Relaxed crystal structures

NpPt2Si2 (P4/nmm), relaxed in r2SCAN:
{"group": "P4/nmm", "origin": 2, "cell": {"a": 4.207, "c": 9.912}, "sites": [["Np", "2c", 0.25, 0.25, 0.254], ["Pt", "2a", 0.75, 0.25, 0], ["Pt", "2c", 0.25, 0.25, 0.6217], ["Si", "2b", 0.75, 0.25, 0.5], ["Si", "2c", 0.25, 0.25, 0.8655]]}

NpCu2Si2 (I4/mmm), relaxed in r2SCAN:
{"group": "I4/mmm", "cell": {"a": 4.001, "c": 9.924}, "sites": [["Np", "2a", 0, 0, 0], ["Cu", "4d", 0, 0.5, 0.25], ["Si", "4e", 0, 0, 0.3812]]}

NpSi3 (Pm-3m), relaxed in r2SCAN:
{"group": "Pm-3m", "cell": {"a": 4.015}, "sites": [["Np", "1a", 0, 0, 0], ["Si", "3c", 0, 0.5, 0.5]]}

NpSiTe (P21/m), relaxed in r2SCAN:
{"group": "P2_1/m", "cell": {"a": 4.401, "b": 4.06, "c": 8.676, "beta": 95.03}, "sites": [["Np", "2e", 0.2036, 0.25, 0.2443], ["Si", "2e", 0.654, 0.25, 0.994], ["Te", "2e", 0.2722, 0.25, 0.6379]]}

LaSiTe (P21/m), no spin, relaxed in r2SCAN:
{"group": "P2_1/m", "cell": {"a": 4.293, "b": 4.208, "c": 9.309, "beta": 102.77}, "sites": [["La", "2e", 0.1103, 0.25, 0.2103], ["Si", "2e", 0.5098, 0.25, 0.9462], ["Te", "2e", 0.31, 0.25, 0.634]]}

NpAl2Si2 (P-3m1), relaxed in r2SCAN:
{"group": "P-3m1", "cell": {"a": 4.19, "c": 6.706}, "sites": [["Np", "1a", 0, 0, 0], ["Al", "2d", "1/3", "2/3", 0.6415], ["Si", "2d", "1/3", "2/3", 0.2633]]}

NpGa2Si (P4/mmm), relaxed in r2SCAN:
{"group": "P4/mmm", "cell": {"a": 4.112, "c": 4.391}, "sites": [["Np", "1a", 0, 0, 0], ["Si", "1c", 0.5, 0.5, 0], ["Ga", "2e", 0, 0.5, 0.5]]}

NpPd2Si2 (I4/mmm), relaxed in r2SCAN:
{"group": "I4/mmm", "cell": {"a": 4.156, "c": 10.076}, "sites": [["Np", "2a", 0, 0, 0], ["Pd", "4d", 0, 0.5, 0.25], ["Si", "4e", 0, 0, 0.3837]]}

Np3Ge5Si2 (Cmmm), relaxed in r2SCAN:
{"group": "Cmmm", "cell": {"a": 4.032, "b": 24.085, "c": 4.144}, "sites": [["Np", "2a", 0, 0, 0], ["Np", "4i", 0, 0.1833, 0], ["Ge", "2c", 0.5, 0, 0.5], ["Ge", "4j", 0, 0.0934, 0.5], ["Ge", "4i", 0, 0.4066, 0], ["Si", "4j", 0, 0.2781, 0.5]]}

Np3Sn5Si2 (Cmmm), relaxed in r2SCAN:
{"group": "Cmmm", "cell": {"a": 4.265, "b": 25.844, "c": 4.437}, "sites": [["Np", "2a", 0, 0, 0], ["Np", "4i", 0, 0.1922, 0], ["Sn", "2c", 0.5, 0, 0.5], ["Sn", "4j", 0, 0.0992, 0.5], ["Sn", "4i", 0, 0.401, 0], ["Si", "4j", 0, 0.2749, 0.5]]}

NpSn3 (Pm-3m), relaxed in r2SCAN:
{"group": "Pm-3m", "cell": {"a": 4.681}, "sites": [["Np", "1a", 0, 0, 0], ["Sn", "3c", 0, 0.5, 0.5]]}

NpGa2Si (Cmcm), relaxed in r2SCAN:
{"group": "Cmcm", "cell": {"a": 6.107, "b": 10.917, "c": 4.516}, "sites": [["Np", "4c", 0, 0.3228, 0.25], ["Si", "4c", 0, 0.8637, 0.25], ["Ga", "8g", 0.224, 0.0694, 0.25]]}
